Relaxed structures from a DFT study of Ag substituting for Si at the Σ11 (113)[1-10] symmetric tilt grain boundary in fluorite CoSi2

They can include metastable forms and reference structures, such as a clean host or a free molecule. Learned potentials proposed many of the starting structures, and made any amorphous part.

A periodic cell (AgCo32Si63), relaxed in r2SCAN:
96
Lattice="10.6311 0 0 0 10.6311 0 0 0 10.6311" pbc="T T T"
Si 1.324 1.326 1.328
Si 3.933 1.331 1.329
Ag 6.639 1.332 1.33
Si 9.347 1.332 1.326
Si 1.323 3.995 1.329
Si 3.961 4.001 1.324
Si 6.64 4.038 1.328
Si 9.317 4.002 1.33
Si 1.324 6.64 1.325
Si 3.975 6.645 1.329
Si 6.639 6.64 1.326
Si 9.305 6.646 1.33
Si 1.325 9.296 1.329
Si 3.964 9.279 1.331
Si 6.64 9.253 1.329
Si 9.318 9.278 1.322
Co 5.241 2.725 2.726
Co 10.63 2.664 2.665
Co 2.644 5.321 2.66
Co 7.976 5.319 2.664
Co 0.003 7.965 2.659
Co 5.303 7.966 2.664
Co 2.649 10.622 2.664
Co 8.034 10.563 2.721
Si 1.323 1.33 3.993
Si 3.962 1.32 4.005
Si 6.637 1.332 4.037
Si 9.316 1.329 4.003
Si 1.324 3.986 3.989
Si 3.955 4.014 4.011
Si 6.643 4.002 4.004
Si 9.304 3.995 3.994
Si 1.323 6.647 3.99
Si 3.977 6.64 3.988
Si 6.64 6.646 3.994
Si 9.302 6.64 3.988
Si 1.325 9.294 3.988
Si 3.975 9.296 3.994
Si 6.635 9.278 4.004
Si 9.32 9.28 4.01
Co 2.645 2.659 5.321
Co 7.976 2.665 5.319
Co -0.001 5.318 5.318
Co 5.306 5.321 5.321
Co 2.649 7.968 5.318
Co 7.971 7.966 5.321
Co 0.001 10.626 5.32
Co 5.303 10.622 5.321
Si 1.325 1.322 6.642
Si 3.975 1.331 6.644
Si 6.64 1.325 6.642
Si 9.303 1.329 6.644
Si 1.324 3.991 6.644
Si 3.977 3.987 6.641
Si 6.639 3.996 6.644
Si 9.303 3.987 6.642
Si 1.324 6.641 6.642
Si 3.979 6.646 6.645
Si 6.639 6.639 6.641
Si 9.301 6.647 6.643
Si 1.325 9.302 6.644
Si 3.979 9.293 6.642
Si 6.639 9.296 6.644
Si 9.302 9.293 6.642
Co 0.003 2.659 7.964
Co 5.302 2.666 7.967
Co 2.649 5.318 7.968
Co 7.972 5.321 7.964
Co 0 7.968 7.968
Co 5.308 7.964 7.966
Co 2.648 10.626 7.966
Co 7.977 10.621 7.967
Si 1.325 1.33 9.294
Si 3.964 1.33 9.282
Si 6.641 1.332 9.25
Si 9.319 1.32 9.28
Si 1.324 3.987 9.295
Si 3.973 3.996 9.294
Si 6.637 4.001 9.28
Si 9.322 4.013 9.276
Si 1.325 6.646 9.299
Si 3.978 6.639 9.296
Si 6.639 6.645 9.295
Si 9.302 6.64 9.294
Si 1.325 9.293 9.296
Si 3.961 9.28 9.279
Si 6.644 9.278 9.281
Si 9.306 9.295 9.293
Co 2.647 2.665 10.622
Co 8.037 2.723 10.56
Co 0.001 5.321 10.626
Co 5.302 5.317 10.622
Co 2.648 7.965 10.627
Co 7.977 7.966 10.622
Co 0.003 10.622 10.622
Co 5.248 10.565 10.565

A periodic cell (AgCo60Si119), relaxed in r2SCAN with the first 26 atoms held:
180
Lattice="9.3966 6.233 0 -5.638 6.233 0 0 0 24.167" pbc="T T T"
Si -1.751 3.025 0.036
Si 1.753 2.995 0.038
Si 3.632 9.229 0.038
Si 0.128 9.258 0.036
Si -3.774 4.719 1.103
Si 3.744 4.719 1.103
Si 0.012 4.784 1.135
Si 1.891 11.017 1.135
Si -1.89 6.442 1.382
Si 5.627 6.442 1.382
Si 0.009 0.153 1.489
Si 1.889 6.386 1.489
Si 1.903 6.186 22.574
Si 3.783 12.419 22.574
Si -1.891 6.326 22.694
Si 5.626 6.326 22.694
Co -0.003 2.228 22.853
Co 1.876 8.461 22.853
Si -3.765 4.527 23.04
Si 3.752 4.527 23.04
Si -0.001 4.692 23.037
Si 1.878 10.925 23.037
Co -3.831 6.83 24.094
Co 3.687 6.83 24.094
Co 0.06 6.886 24.142
Co 7.578 6.886 24.142
Co -1.873 4.11 2.027
Co 5.644 4.111 2.03
Co 1.87 4.047 2.052
Co 3.749 10.279 2.051
Si 1.884 1.769 2.284
Si -0.001 8.035 2.281
Si 3.762 8.001 2.284
Si 7.517 8.034 2.282
Si -0.013 3.495 3.283
Si 3.769 3.495 3.27
Si 1.867 9.729 3.285
Si 5.649 9.724 3.267
Co -1.873 7.449 3.447
Co 5.643 7.446 3.445
Co -0.001 1.219 3.476
Co 1.876 7.454 3.477
Si -1.875 5.209 4.041
Si 1.877 5.202 4.039
Si 5.641 5.207 4.048
Si 3.761 11.433 4.038
Si -3.751 6.888 4.715
Si -0.005 6.903 4.742
Si 3.764 6.888 4.713
Si 7.513 6.9 4.736
Co -3.752 4.636 5.233
Co -0.003 4.648 5.246
Co 3.758 4.64 5.241
Co 1.882 10.88 5.25
Si 0 2.341 5.541
Si -1.871 8.567 5.536
Si 1.874 8.574 5.545
Si 5.645 8.564 5.535
Si -1.879 4.076 6.428
Si 1.876 4.07 6.411
Si 5.637 4.078 6.425
Si 3.766 10.294 6.406
Co 1.886 1.762 6.713
Co 3.758 7.989 6.71
Co 7.52 8.012 6.748
Co -0.001 8.018 6.76
Si -3.751 5.753 7.22
Si 0 5.762 7.23
Si 3.743 5.75 7.236
Si 7.532 5.755 7.241
Si 0.007 1.208 7.93
Si 5.636 7.446 7.942
Si 1.884 7.45 7.947
Si -1.882 7.451 7.953
Co -1.879 5.215 8.483
Co 1.859 5.194 8.479
Co 5.632 5.215 8.469
Co 3.79 11.416 8.465
Si -1.882 2.916 8.725
Si 1.895 2.882 8.651
Si 3.771 9.104 8.655
Si -0.012 9.168 8.733
Si 1.826 10.901 9.634
Si -3.659 4.614 9.684
Si 3.821 4.639 9.66
Si -0.085 4.652 9.669
Co 0.034 2.37 9.956
Co 5.624 8.54 9.991
Co -1.901 8.555 10.007
Co 1.9 8.626 9.973
Si 0.027 0.094 10.403
Si 1.818 6.338 10.433
Si -1.865 6.192 10.586
Si 5.652 6.182 10.589
Co 1.848 4.001 10.728
Co 3.796 10.235 10.726
Si 1.88 1.591 10.943
Si 3.751 7.824 10.93
Si 7.54 7.964 10.934
Si 0.012 8.013 10.964
Co 3.501 5.66 11.83
Co 7.761 5.702 11.778
Co -3.807 5.617 12.022
Co 0.051 5.643 11.987
Si 0.074 3.25 12.1
Si 3.595 3.28 12.124
Si 2.059 9.527 12.135
Si 5.533 9.456 12.107
Si 1.859 1.465 13.211
Si 3.794 7.659 13.229
Si 7.491 7.718 13.191
Si 0.025 7.752 13.19
Ag 5.656 5.828 13.318
Si -1.863 6.05 13.44
Si 3.727 12.321 13.538
Si 1.876 6.085 13.55
Co 0 2.194 14.128
Co -1.888 8.367 14.11
Co 1.908 8.407 14.143
Co 5.637 8.502 14.15
Si -3.762 4.513 14.342
Si -0.002 4.479 14.357
Si 3.795 4.418 14.472
Si 1.841 10.662 14.496
Si -1.875 2.763 15.362
Si 1.885 2.752 15.37
Si -0.004 8.967 15.385
Si 3.765 8.993 15.384
Co -1.88 5.05 15.523
Co 1.88 5.027 15.563
Co 3.76 11.283 15.561
Co 5.627 4.986 15.748
Si 0.002 1.065 16.133
Si -1.88 7.284 16.142
Si 1.878 7.279 16.143
Si 5.636 7.292 16.138
Si -3.751 5.589 16.825
Si -0.005 5.586 16.804
Si 3.742 5.591 16.883
Si 7.528 5.612 16.857
Co 1.882 1.61 17.344
Co 7.528 7.865 17.344
Co -0.003 7.823 17.354
Co 3.748 7.852 17.357
Si -1.884 3.935 17.626
Si 1.884 3.915 17.647
Si 3.762 10.16 17.643
Si 5.627 3.887 17.71
Si 0.007 2.19 18.521
Si -1.881 8.411 18.536
Si 1.874 8.42 18.528
Si 5.64 8.415 18.523
Co -3.755 4.483 18.849
Co -0.003 4.498 18.812
Co 1.891 10.726 18.842
Co 3.743 4.473 18.888
Si -3.764 6.739 19.338
Si 0.005 6.735 19.349
Si 3.75 6.735 19.345
Si 7.525 6.742 19.335
Si -1.874 5.049 20.04
Si 1.863 5.051 20.049
Si 3.763 11.287 20.045
Si 5.644 5.053 20.052
Co 0.002 1.069 20.592
Co -1.878 7.286 20.598
Co 1.877 7.299 20.598
Co 5.641 7.292 20.593
Si 3.76 3.337 20.843
Si -0.008 3.385 20.763
Si 1.874 9.612 20.775
Si 5.645 9.581 20.825
Si 1.95 1.621 21.77
Si -0.081 7.876 21.79
Si 3.832 7.857 21.77
Si 7.438 7.879 21.785
Co 1.848 3.906 22.088
Co -1.854 3.96 22.096
Co 5.661 3.958 22.102
Co 3.731 10.141 22.086

A periodic cell (AgCo60Si119), relaxed in r2SCAN with the first 26 atoms held:
180
Lattice="9.3966 6.233 0 -5.638 6.233 0 0 0 24.167" pbc="T T T"
Si -1.751 3.025 0.036
Si 1.753 2.995 0.038
Si 3.632 9.229 0.038
Si 0.128 9.258 0.036
Si -3.774 4.719 1.103
Si 3.744 4.719 1.103
Si 0.012 4.784 1.135
Si 1.891 11.017 1.135
Si -1.89 6.442 1.382
Si 5.627 6.442 1.382
Si 0.009 0.153 1.489
Si 1.889 6.386 1.489
Si 1.903 6.186 22.574
Si 3.783 12.419 22.574
Si -1.891 6.326 22.694
Si 5.626 6.326 22.694
Co -0.003 2.228 22.853
Co 1.876 8.461 22.853
Si -3.765 4.527 23.04
Si 3.752 4.527 23.04
Si -0.001 4.692 23.037
Si 1.878 10.925 23.037
Co -3.831 6.83 24.094
Co 3.687 6.83 24.094
Co 0.06 6.886 24.142
Co 7.578 6.886 24.142
Co -1.872 4.111 2.029
Co 5.645 4.111 2.03
Co 1.869 4.045 2.052
Co 3.749 10.28 2.054
Si 1.881 1.767 2.281
Si -0.001 8.035 2.282
Si 3.764 8.001 2.283
Si 7.519 8.034 2.281
Si -0.013 3.493 3.287
Si 3.768 3.492 3.27
Si 1.867 9.73 3.289
Si 5.649 9.726 3.271
Co -1.877 7.445 3.442
Co 5.646 7.445 3.443
Co -0.001 1.217 3.479
Co 1.878 7.453 3.475
Si -1.875 5.205 4.047
Si 1.88 5.199 4.039
Si 5.643 5.205 4.049
Si 3.759 11.43 4.045
Si -3.752 6.885 4.715
Si -0.007 6.895 4.728
Si 3.769 6.882 4.706
Si 7.512 6.899 4.741
Co -3.753 4.637 5.245
Co 3.761 4.635 5.241
Co 0.001 4.643 5.254
Co 1.878 10.881 5.26
Si -0.004 2.335 5.546
Si -1.878 8.562 5.53
Si 1.875 8.571 5.541
Si 5.648 8.562 5.531
Si -1.878 4.078 6.434
Si 1.884 4.061 6.418
Si 5.636 4.071 6.436
Si 3.762 10.299 6.418
Co 1.883 1.754 6.715
Co -0.01 8.001 6.735
Co 3.769 7.981 6.697
Co 7.514 8.011 6.754
Si -3.766 5.748 7.237
Si 0.014 5.747 7.245
Si 3.76 5.74 7.237
Si 7.52 5.751 7.259
Si 0.001 1.21 7.942
Si -1.88 7.443 7.946
Si 1.886 7.412 7.891
Si 5.635 7.44 7.955
Co -1.877 5.211 8.496
Co 1.896 5.168 8.495
Co 5.636 5.202 8.502
Co 3.758 11.433 8.486
Si 3.775 9.11 8.639
Si -1.884 2.918 8.721
Si 1.904 2.864 8.664
Si -0.013 9.14 8.717
Si -3.682 4.633 9.673
Si 3.855 4.607 9.711
Si -0.063 4.655 9.67
Si 1.796 10.858 9.736
Co 1.907 8.513 9.843
Co 0.041 2.38 9.964
Co -1.899 8.522 10.017
Co 5.606 8.569 9.987
Si -0.035 0.096 10.465
Si 1.886 6.296 10.479
Si -1.873 6.166 10.607
Si 5.629 6.239 10.575
Co 3.808 10.255 10.706
Co 1.888 4.018 10.761
Si 1.87 1.575 10.947
Si 0.029 7.909 10.921
Si 7.524 8.038 10.933
Si 3.723 7.868 10.968
Co 7.581 5.929 11.891
Co 0.067 5.645 11.99
Si 3.645 3.235 12.113
Si 0.073 3.259 12.109
Co -3.808 5.624 12.053
Co 3.694 5.612 12.051
Si 5.558 9.488 12.108
Ag 1.628 9.624 12.165
Si 1.852 1.475 13.219
Si 0.05 7.734 13.209
Si 3.724 7.71 13.248
Si 7.525 7.821 13.191
Si -1.872 6.048 13.45
Si 1.874 6.052 13.548
Si 5.66 6.067 13.467
Si 3.706 12.332 13.542
Co -1.882 8.375 14.1
Co 5.624 8.414 14.124
Co 0.009 2.224 14.151
Co 1.879 8.254 14.341
Si -3.771 4.481 14.357
Si -0.002 4.495 14.367
Si 3.771 4.456 14.358
Si 1.872 10.586 14.462
Si 1.901 2.747 15.378
Si -1.893 2.766 15.368
Si -0.036 8.978 15.395
Si 3.771 8.982 15.405
Co -1.885 5.051 15.526
Co 1.888 5.015 15.574
Co 5.626 5.042 15.55
Co 3.751 11.273 15.562
Si -0.004 1.056 16.128
Si -1.885 7.288 16.141
Si 5.634 7.287 16.137
Si 1.88 7.232 16.265
Si -3.76 5.588 16.824
Si -0.015 5.587 16.813
Si 3.771 5.578 16.846
Si 7.506 5.604 16.81
Co 1.878 1.607 17.348
Co 7.516 7.855 17.338
Co -0.021 7.84 17.375
Co 3.773 7.836 17.386
Si -1.887 3.931 17.631
Si 5.626 3.92 17.648
Si 3.767 10.152 17.646
Si 1.883 3.91 17.652
Si -0.002 2.186 18.518
Si -1.892 8.415 18.544
Si 1.876 8.426 18.539
Si 5.651 8.418 18.54
Co -0.005 4.496 18.815
Co 1.879 10.736 18.81
Co -3.755 4.485 18.852
Co 3.756 4.479 18.865
Si -3.768 6.738 19.341
Si 7.524 6.744 19.335
Si 0.001 6.736 19.357
Si 3.755 6.732 19.364
Si -1.875 5.053 20.045
Si 1.869 5.051 20.044
Si 5.646 5.053 20.044
Si 3.754 11.286 20.036
Co 0 1.068 20.593
Co -1.883 7.289 20.602
Co 1.876 7.302 20.6
Co 5.645 7.291 20.6
Si 3.763 3.345 20.834
Si -0.008 3.384 20.763
Si 1.872 9.622 20.765
Si 5.645 9.581 20.828
Si 1.948 1.623 21.771
Si -0.082 7.88 21.789
Si 3.832 7.858 21.77
Si 7.44 7.878 21.789
Co 1.849 3.907 22.085
Co -1.854 3.96 22.098
Co 5.663 3.96 22.098
Co 3.729 10.142 22.081

A periodic cell (AgCo60Si119), relaxed in r2SCAN with the first 26 atoms held:
180
Lattice="9.3966 6.233 0 -5.638 6.233 0 0 0 24.167" pbc="T T T"
Si -1.751 3.025 0.036
Si 1.753 2.995 0.038
Si 3.632 9.229 0.038
Si 0.128 9.258 0.036
Si -3.774 4.719 1.103
Si 3.744 4.719 1.103
Si 0.012 4.784 1.135
Si 1.891 11.017 1.135
Si -1.89 6.442 1.382
Si 5.627 6.442 1.382
Si 0.009 0.153 1.489
Si 1.889 6.386 1.489
Si 1.903 6.186 22.574
Si 3.783 12.419 22.574
Si -1.891 6.326 22.694
Si 5.626 6.326 22.694
Co -0.003 2.228 22.853
Co 1.876 8.461 22.853
Si -3.765 4.527 23.04
Si 3.752 4.527 23.04
Si -0.001 4.692 23.037
Si 1.878 10.925 23.037
Co -3.831 6.83 24.094
Co 3.687 6.83 24.094
Co 0.06 6.886 24.142
Co 7.578 6.886 24.142
Co -1.873 4.108 2.028
Co 5.645 4.111 2.031
Co 1.87 4.045 2.052
Co 3.749 10.278 2.051
Si 1.88 1.767 2.283
Si -0.001 8.033 2.283
Si 3.764 7.999 2.283
Si 7.514 8.032 2.28
Si -0.013 3.49 3.282
Si 3.769 3.492 3.271
Si 1.868 9.726 3.287
Si 5.647 9.722 3.27
Co -1.877 7.444 3.443
Co 5.643 7.442 3.447
Co -0.006 1.214 3.474
Co 1.879 7.449 3.473
Si -1.881 5.202 4.046
Si 1.879 5.195 4.043
Si 3.755 11.428 4.041
Si 5.64 5.201 4.052
Si -3.756 6.878 4.705
Si -0.004 6.891 4.725
Si 3.765 6.883 4.715
Si 7.51 6.893 4.739
Co -3.761 4.63 5.242
Co -0.004 4.637 5.247
Co 3.76 4.635 5.247
Co 1.88 10.873 5.258
Si -0.01 2.331 5.539
Si -1.875 8.559 5.53
Si 1.882 8.566 5.538
Si 5.645 8.556 5.54
Si -1.883 4.059 6.424
Si 1.878 4.056 6.415
Si 5.635 4.066 6.435
Si 3.758 10.295 6.423
Co 1.87 1.743 6.698
Co 0.008 7.997 6.73
Co 3.76 7.984 6.715
Co 7.518 7.996 6.757
Si -3.77 5.734 7.237
Si 0.016 5.743 7.233
Si 3.748 5.738 7.249
Si 7.522 5.743 7.252
Si 0.005 1.192 7.944
Si -1.881 7.41 7.883
Si 1.881 7.432 7.943
Si 5.629 7.432 7.948
Co -1.876 5.184 8.474
Co 1.877 5.181 8.488
Co 5.626 5.198 8.495
Co 3.757 11.415 8.511
Si 1.877 2.853 8.649
Si -1.874 2.901 8.728
Si -0.008 9.135 8.713
Si 3.76 9.1 8.657
Si -3.679 4.617 9.677
Si -0.073 4.613 9.658
Si 3.847 4.568 9.738
Si 1.793 10.88 9.684
Co -1.898 8.434 9.87
Co 0.026 2.325 9.99
Co 1.893 8.6 9.974
Co 5.627 8.558 9.982
Si -0.006 0.071 10.495
Si 1.871 6.308 10.467
Si -1.87 6.152 10.569
Si 5.645 6.202 10.576
Co 1.846 3.997 10.701
Co 3.751 10.24 10.758
Si -0.002 7.909 10.924
Si 3.759 7.856 10.902
Si 1.921 1.595 10.96
Si 7.519 7.958 10.952
Co 3.686 5.855 11.926
Co -3.833 5.578 12.009
Co 0.089 5.615 11.969
Co 7.582 5.657 12.003
Si 0.133 3.234 12.109
Si 1.975 9.497 12.111
Si 5.522 9.459 12.105
Ag 3.973 3.309 12.212
Si 1.891 1.431 13.238
Si 0.006 7.683 13.208
Si 3.746 7.747 13.218
Si 7.522 7.76 13.189
Si -1.858 5.927 13.288
Si 1.919 6.071 13.534
Si 5.617 6.051 13.475
Si 3.741 12.331 13.549
Co 0.013 2.198 14.138
Co 1.879 8.447 14.132
Co 5.637 8.409 14.122
Si -3.774 4.472 14.347
Si 0.015 4.477 14.342
Co -1.871 8.017 14.338
Si 1.862 10.726 14.359
Si 3.762 4.248 14.475
Si -1.881 2.813 15.342
Si 1.891 2.704 15.404
Si 0.009 8.938 15.401
Si 3.762 8.987 15.379
Co 1.899 5.002 15.547
Co 5.623 5.008 15.546
Co -1.882 5.154 15.457
Co 3.75 11.272 15.556
Si -0.004 1.061 16.142
Si 1.889 7.274 16.129
Si 5.634 7.27 16.118
Si -1.88 7.269 16.369
Si -3.778 5.586 16.832
Si 0.029 5.587 16.803
Si 3.767 5.582 16.835
Si 7.501 5.615 16.808
Co 3.767 7.837 17.342
Co 7.508 7.889 17.313
Co 1.854 1.605 17.408
Co 0.03 7.831 17.399
Si 5.642 3.914 17.649
Si -1.888 3.957 17.611
Si 3.76 10.151 17.637
Si 1.88 3.914 17.651
Si -0.026 2.197 18.533
Si 1.907 8.426 18.534
Si 5.636 8.415 18.526
Si -1.873 8.429 18.58
Co -3.757 4.48 18.844
Co -0.009 4.506 18.807
Co 1.885 10.74 18.811
Co 3.76 4.484 18.855
Si 3.756 6.74 19.342
Si 7.52 6.751 19.315
Si -3.775 6.73 19.377
Si 0.015 6.739 19.378
Si -1.877 5.052 20.046
Si 1.873 5.053 20.037
Si 5.648 5.056 20.039
Si 3.753 11.288 20.038
Co -0.012 1.071 20.599
Co -1.879 7.29 20.61
Co 1.889 7.301 20.603
Co 5.644 7.291 20.59
Si -0.013 3.39 20.762
Si 3.765 3.353 20.839
Si 1.875 9.623 20.762
Si 5.643 9.582 20.823
Si 1.947 1.625 21.775
Si -0.077 7.88 21.792
Si 3.837 7.858 21.771
Si 7.435 7.879 21.788
Co 1.848 3.91 22.08
Co -1.855 3.959 22.098
Co 5.664 3.962 22.095
Co 3.73 10.142 22.082

A periodic cell (AgCo60Si119), relaxed in r2SCAN with the first 26 atoms held:
180
Lattice="9.3966 6.233 0 -5.638 6.233 0 0 0 24.167" pbc="T T T"
Si -1.751 3.025 0.036
Si 1.753 2.995 0.038
Si 3.632 9.229 0.038
Si 0.128 9.258 0.036
Si -3.774 4.719 1.103
Si 3.744 4.719 1.103
Si 0.012 4.784 1.135
Si 1.891 11.017 1.135
Si -1.89 6.442 1.382
Si 5.627 6.442 1.382
Si 0.009 0.153 1.489
Si 1.889 6.386 1.489
Si 1.903 6.186 22.574
Si 3.783 12.419 22.574
Si -1.891 6.326 22.694
Si 5.626 6.326 22.694
Co -0.003 2.228 22.853
Co 1.876 8.461 22.853
Si -3.765 4.527 23.04
Si 3.752 4.527 23.04
Si -0.001 4.692 23.037
Si 1.878 10.925 23.037
Co -3.831 6.83 24.094
Co 3.687 6.83 24.094
Co 0.06 6.886 24.142
Co 7.578 6.886 24.142
Co -1.873 4.111 2.028
Co 5.644 4.111 2.029
Co 3.749 10.279 2.049
Co 1.87 4.047 2.052
Si 1.882 1.769 2.284
Si -0.001 8.035 2.282
Si 3.761 8.001 2.284
Si 7.515 8.035 2.282
Si -0.013 3.496 3.283
Si 3.768 3.495 3.27
Si 1.867 9.725 3.282
Si 5.646 9.723 3.265
Co -1.875 7.449 3.446
Co 5.641 7.446 3.447
Co -0.005 1.221 3.476
Co 1.876 7.451 3.478
Si -1.881 5.209 4.043
Si 1.877 5.201 4.04
Si 5.64 5.207 4.046
Si 3.754 11.435 4.032
Si -3.754 6.89 4.716
Si -0.007 6.902 4.738
Si 3.763 6.888 4.717
Si 7.51 6.901 4.738
Co -3.766 4.636 5.229
Co -0.003 4.648 5.248
Co 3.759 4.639 5.242
Co 1.882 10.878 5.243
Si -0.007 2.342 5.54
Si -1.878 8.565 5.537
Si 1.873 8.573 5.546
Si 5.64 8.565 5.538
Si -1.889 4.072 6.411
Si 1.878 4.071 6.415
Si 5.639 4.071 6.418
Si 3.757 10.299 6.416
Co 1.872 1.765 6.712
Co 3.754 7.992 6.717
Co -0.003 8.013 6.754
Co 7.518 8.015 6.753
Si 3.752 5.75 7.238
Si -3.786 5.755 7.213
Si 0.004 5.757 7.237
Si 7.537 5.759 7.225
Si 0.002 1.213 7.943
Si 5.631 7.448 7.943
Si -1.89 7.452 7.94
Si 1.879 7.438 7.951
Co -1.909 5.214 8.437
Co 1.877 5.184 8.489
Co 5.659 5.211 8.451
Co 3.756 11.429 8.493
Si -1.881 2.931 8.722
Si 1.871 2.888 8.66
Si 3.76 9.107 8.664
Si -0.009 9.156 8.729
Si -0.094 4.646 9.624
Si 3.849 4.634 9.646
Si -3.689 4.627 9.666
Si 1.811 10.873 9.66
Co 0.031 2.363 9.981
Co -1.929 8.572 9.976
Co 1.898 8.594 9.989
Co 5.624 8.565 9.986
Si -0.018 0.086 10.474
Si -1.931 6.217 10.502
Si 5.698 6.206 10.527
Si 1.843 6.316 10.475
Co 3.759 10.254 10.745
Co 1.879 4.048 10.778
Si 3.769 7.811 10.93
Si -0.024 7.973 10.937
Si 7.526 7.981 10.945
Si 1.874 1.608 10.96
Co -0.119 5.678 11.749
Co 3.893 5.61 11.823
Co -3.861 5.612 12.043
Co 7.624 5.67 11.988
Si 0.064 3.323 12.124
Si 3.723 3.269 12.112
Si 1.998 9.497 12.109
Si 5.483 9.456 12.114
Si 1.874 1.476 13.221
Si 0.036 7.724 13.193
Si 3.71 7.67 13.223
Si 7.527 7.762 13.178
Ag 1.853 5.89 13.416
Si -1.862 6.021 13.43
Si 5.638 6.033 13.428
Si 3.755 12.346 13.566
Co 0.005 2.197 14.142
Co -1.881 8.356 14.119
Co 5.624 8.366 14.106
Co 1.881 8.54 14.154
Si 1.872 10.771 14.337
Si -3.76 4.451 14.353
Si 0.025 4.44 14.516
Si 3.735 4.412 14.472
Si 1.894 2.735 15.403
Si -1.899 2.753 15.357
Si -0.018 8.988 15.361
Si 3.777 8.983 15.374
Co -1.898 5.037 15.538
Co 5.641 5.049 15.535
Co 3.76 11.266 15.557
Co 1.896 4.98 15.774
Si 0.003 1.05 16.136
Si -1.888 7.278 16.149
Si 1.88 7.297 16.134
Si 5.64 7.289 16.14
Si -3.758 5.573 16.831
Si 7.515 5.603 16.808
Si -0.023 5.607 16.852
Si 3.788 5.594 16.879
Co -0.014 7.861 17.346
Co 7.519 7.853 17.336
Co 1.877 1.58 17.367
Co 3.773 7.851 17.355
Si -1.886 3.925 17.64
Si 5.634 3.931 17.638
Si 3.765 10.154 17.637
Si 1.888 3.874 17.719
Si -0.004 2.185 18.525
Si -1.881 8.413 18.541
Si 1.88 8.42 18.512
Si 5.647 8.416 18.533
Co -0.013 4.493 18.84
Co 1.883 10.733 18.809
Co -3.759 4.478 18.857
Co 3.775 4.475 18.885
Si 0.006 6.741 19.337
Si 3.752 6.737 19.344
Si 7.526 6.743 19.334
Si -3.768 6.729 19.358
Si 1.875 5.053 20.049
Si 3.753 11.282 20.038
Si -1.881 5.052 20.052
Si 5.656 5.053 20.05
Co -0.002 1.065 20.598
Co -1.877 7.287 20.599
Co 1.878 7.304 20.593
Co 5.643 7.29 20.593
Si 3.769 3.339 20.843
Si -0.01 3.378 20.774
Si 1.873 9.619 20.76
Si 5.644 9.578 20.831
Si 1.951 1.622 21.773
Si -0.079 7.878 21.788
Si 3.831 7.856 21.768
Si 7.437 7.877 21.788
Co 1.85 3.907 22.086
Co -1.856 3.958 22.102
Co 5.665 3.96 22.101
Co 3.729 10.141 22.082
